Relaxed structures: Fm-3m ScSe(100) on Fm-3m K2S(110)

8 cells of ScSe(100) on 3 of K2S(110), with [011] along [001]; the film is strained by +1.3% and −4.5% in the plane and +0.6% along its normal. The learned potential PET-MAD placed the film on the substrate, for up to three pairs of terminations. DFT then relaxed up to 6 Å on each side of the interface, with the rest of the substrate held and the rest of the film rigid, and the same atoms of each slab alone.

The interface (42 K, 21 S, 40 Sc and 40 Se atoms), relaxed in r2SCAN+rVV10:
143
Lattice="0 7.3655 0 -15.6245 0 0 0 0 43.2" pbc="T T F"
K -13.023 1.71 6.747
K -7.815 1.71 6.747
K -2.607 1.71 6.747
K -13.023 5.657 6.745
K -7.815 5.657 6.745
K -2.607 5.657 6.745
S -10.42 7.364 6.914
S -5.212 7.364 6.914
S -0.004 7.364 6.914
S -13.026 3.683 9.262
S -7.818 3.683 9.262
S -2.61 3.683 9.262
K -10.42 1.86 9.374
K -5.211 1.86 9.374
K -0.003 1.86 9.374
K -10.419 5.505 9.378
K -5.211 5.505 9.378
K -0.003 5.505 9.378
S -10.416 0 11.926
S -5.208 0 11.926
S 0 0 11.926
K -13.02 1.841 11.926
K -7.812 1.841 11.926
K -2.604 1.841 11.926
K -13.02 5.524 11.926
K -7.812 5.524 11.926
K -2.604 5.524 11.926
K -10.416 1.841 14.53
K -5.208 1.841 14.53
K 0 1.841 14.53
S -13.02 3.683 14.53
S -7.812 3.683 14.53
S -2.604 3.683 14.53
K -10.416 5.524 14.53
K -5.208 5.524 14.53
K 0 5.524 14.53
S -10.416 0 17.134
S -5.208 0 17.134
S 0 0 17.134
K -13.02 1.841 17.134
K -7.812 1.841 17.134
K -2.604 1.841 17.134
K -13.02 5.524 17.134
K -7.812 5.524 17.134
K -2.604 5.524 17.134
S -7.773 3.685 19.633
S -2.641 3.683 19.633
K -5.208 1.841 19.659
K -5.206 5.53 19.664
K -10.383 1.849 19.791
K -0.028 1.847 19.797
S -13.019 3.685 19.841
K -10.385 5.524 19.796
K -0.032 5.521 19.793
K -7.611 1.907 22.18
K -2.8 1.903 22.178
K -2.796 5.448 22.19
K -7.62 5.454 22.188
S -9.981 0.008 22.404
S -0.434 0.001 22.403
K -12.999 1.775 22.439
K -13.029 5.593 22.441
S -5.206 7.363 22.363
Sc -9.333 0.012 24.96
Sc -5.205 0.011 24.969
Sc -1.077 0.011 24.954
Se -7.219 1.855 25.247
Se -3.191 1.855 25.246
Se -14.887 1.894 25.264
Se -11.147 1.895 25.269
Se -14.886 5.497 25.273
Se -11.15 5.497 25.27
Se -7.22 5.539 25.253
Se -3.19 5.539 25.254
Sc -5.206 3.697 25.605
Sc -9.177 3.697 25.655
Sc -1.234 3.696 25.655
Sc -13.017 0.014 25.765
Sc -13.018 3.695 25.771
Se -9.112 0.015 28.017
Se -5.206 0.014 27.992
Se -1.298 0.014 28.018
Sc -7.144 1.883 28.026
Sc -3.267 1.882 28.025
Sc -7.144 5.511 28.029
Sc -3.266 5.513 28.029
Sc -14.962 1.874 28.056
Sc -11.073 1.872 28.059
Sc -14.963 5.52 28.06
Sc -11.072 5.522 28.059
Se -9.112 3.697 28.213
Se -5.205 3.697 28.185
Se -1.3 3.697 28.213
Se -13.018 0.014 28.265
Se -13.017 3.697 28.284
Sc -13.018 0.017 30.854
Sc -9.112 0.017 30.854
Sc -5.206 0.017 30.854
Sc -1.3 0.017 30.854
Se -14.971 1.858 30.854
Se -11.065 1.858 30.854
Se -7.159 1.858 30.854
Se -3.253 1.858 30.854
Sc -13.018 3.699 30.854
Sc -9.112 3.699 30.854
Sc -5.206 3.699 30.854
Sc -1.3 3.699 30.854
Se -14.971 5.541 30.854
Se -11.065 5.541 30.854
Se -7.159 5.541 30.854
Se -3.253 5.541 30.854
Se -13.021 0.008 33.507
Se -9.115 0.008 33.507
Se -5.209 0.008 33.507
Se -1.303 0.008 33.507
Se -13.021 3.69 33.507
Se -9.115 3.69 33.507
Se -5.209 3.69 33.507
Se -1.303 3.69 33.507
Sc -14.972 1.849 33.685
Sc -11.066 1.849 33.685
Sc -7.16 1.849 33.685
Sc -3.254 1.849 33.685
Sc -14.972 5.531 33.685
Sc -11.066 5.531 33.685
Sc -7.16 5.531 33.685
Sc -3.254 5.531 33.685
Sc -13.021 0.008 36.082
Sc -9.115 0.008 36.082
Sc -5.208 0.008 36.082
Sc -1.302 0.008 36.082
Sc -13.021 3.691 36.082
Sc -9.115 3.691 36.082
Sc -5.208 3.691 36.082
Sc -1.302 3.691 36.082
Se -14.974 1.849 36.479
Se -11.068 1.849 36.479
Se -7.162 1.849 36.479
Se -3.256 1.849 36.479
Se -14.974 5.532 36.479
Se -11.068 5.532 36.479
Se -7.162 5.532 36.479
Se -3.256 5.532 36.479

The strained slab of Fm-3m ScSe(100) alone (40 Sc and 40 Se atoms), relaxed in r2SCAN+rVV10:
80
Lattice="0 7.3655 0 -15.6245 0 0 0 0 25.6" pbc="T T F"
Se -14.967 1.867 6.992
Se -11.061 1.867 6.991
Se -7.155 1.867 6.991
Se -3.248 1.867 6.992
Se -14.967 5.55 6.992
Se -11.061 5.55 6.991
Se -7.155 5.55 6.991
Se -3.248 5.55 6.992
Sc -13.014 0.025 7.559
Sc -9.108 0.025 7.559
Sc -5.202 0.025 7.559
Sc -1.295 0.025 7.559
Sc -13.014 3.708 7.559
Sc -9.108 3.708 7.559
Sc -5.202 3.708 7.559
Sc -1.295 3.708 7.559
Sc -14.966 1.867 9.772
Sc -11.06 1.867 9.772
Sc -7.154 1.867 9.772
Sc -3.248 1.867 9.772
Sc -14.966 5.549 9.772
Sc -11.06 5.549 9.772
Sc -7.154 5.549 9.772
Sc -3.248 5.549 9.772
Se -13.013 0.025 10.159
Se -9.107 0.025 10.159
Se -5.201 0.025 10.159
Se -1.295 0.025 10.159
Se -13.013 3.708 10.159
Se -9.107 3.708 10.159
Se -5.201 3.708 10.159
Se -1.295 3.708 10.159
Sc -13.013 0.028 12.807
Sc -9.107 0.028 12.807
Sc -5.201 0.028 12.807
Sc -1.295 0.028 12.807
Se -14.966 1.869 12.807
Se -11.06 1.869 12.807
Se -7.154 1.869 12.807
Se -3.248 1.869 12.807
Sc -13.013 3.711 12.807
Sc -9.107 3.711 12.807
Sc -5.201 3.711 12.807
Sc -1.295 3.711 12.807
Se -14.966 5.552 12.807
Se -11.06 5.552 12.807
Se -7.154 5.552 12.807
Se -3.248 5.552 12.807
Se -13.017 0.019 15.46
Se -9.11 0.019 15.46
Se -5.204 0.019 15.46
Se -1.298 0.019 15.46
Se -13.017 3.702 15.46
Se -9.11 3.702 15.46
Se -5.204 3.702 15.46
Se -1.298 3.702 15.46
Sc -14.968 1.86 15.637
Sc -11.062 1.86 15.637
Sc -7.155 1.86 15.637
Sc -3.249 1.86 15.637
Sc -14.968 5.543 15.637
Sc -11.062 5.543 15.637
Sc -7.155 5.543 15.637
Sc -3.249 5.543 15.637
Sc -13.016 0.019 18.035
Sc -9.11 0.019 18.035
Sc -5.204 0.019 18.035
Sc -1.298 0.019 18.035
Sc -13.016 3.702 18.035
Sc -9.11 3.702 18.035
Sc -5.204 3.702 18.035
Sc -1.298 3.702 18.035
Se -14.969 1.861 18.432
Se -11.063 1.861 18.432
Se -7.157 1.861 18.432
Se -3.251 1.861 18.432
Se -14.969 5.543 18.432
Se -11.063 5.543 18.432
Se -7.157 5.543 18.432
Se -3.251 5.543 18.432
